Relaxed structures: Fm-3m HoTe(100) on Pmc21 ScAlN2(010) [wurtzite (10-10)]

5 cells of HoTe(100) on 6 of ScAlN2(010), with [031] along [001]; the film is strained by +3.5% and +2.5% in the plane and −0.6% along its normal. The learned potential PET-MAD placed the film on the substrate, for up to three pairs of terminations. DFT then relaxed up to 6 Å on each side of the interface, with the rest of the substrate held and the rest of the film rigid, and the same atoms of each slab alone.

The strained slab of Fm-3m HoTe(100) alone (20 Ho and 20 Te atoms), relaxed in r2SCAN+rVV10:
40
Lattice="0 9.8678 0 -9.9652 0 0 0 0 23.04" pbc="T T F"
Te -1.983 1.737 6.681
Te -7.961 3.71 6.688
Te -3.977 5.686 6.688
Te -9.957 7.656 6.686
Te -5.971 9.633 6.687
Ho -8.961 0.748 7.297
Ho -4.969 2.724 7.297
Ho -0.987 4.695 7.297
Ho -6.967 6.673 7.298
Ho -2.98 8.648 7.297
Ho -1.984 1.738 9.753
Ho -7.962 3.709 9.759
Ho -3.977 5.681 9.761
Ho -9.952 7.659 9.758
Ho -5.97 9.629 9.759
Te -8.959 0.752 10.22
Te -4.973 2.722 10.22
Te -0.986 4.698 10.22
Te -6.965 6.67 10.221
Te -2.978 8.644 10.22
Te -1.98 1.744 12.96
Te -7.959 3.717 12.96
Te -3.973 5.691 12.96
Te -9.952 7.664 12.96
Te -5.966 9.638 12.96
Ho -8.953 0.754 13.285
Ho -4.967 2.728 13.285
Ho -0.981 4.702 13.285
Ho -6.96 6.675 13.285
Ho -2.974 8.649 13.285
Ho -1.98 1.745 15.87
Ho -7.959 3.718 15.87
Ho -3.973 5.692 15.87
Ho -9.952 7.666 15.87
Ho -5.966 9.639 15.87
Te -8.957 0.758 16.398
Te -4.971 2.732 16.398
Te -0.985 4.705 16.398
Te -6.964 6.679 16.398
Te -2.978 8.652 16.398
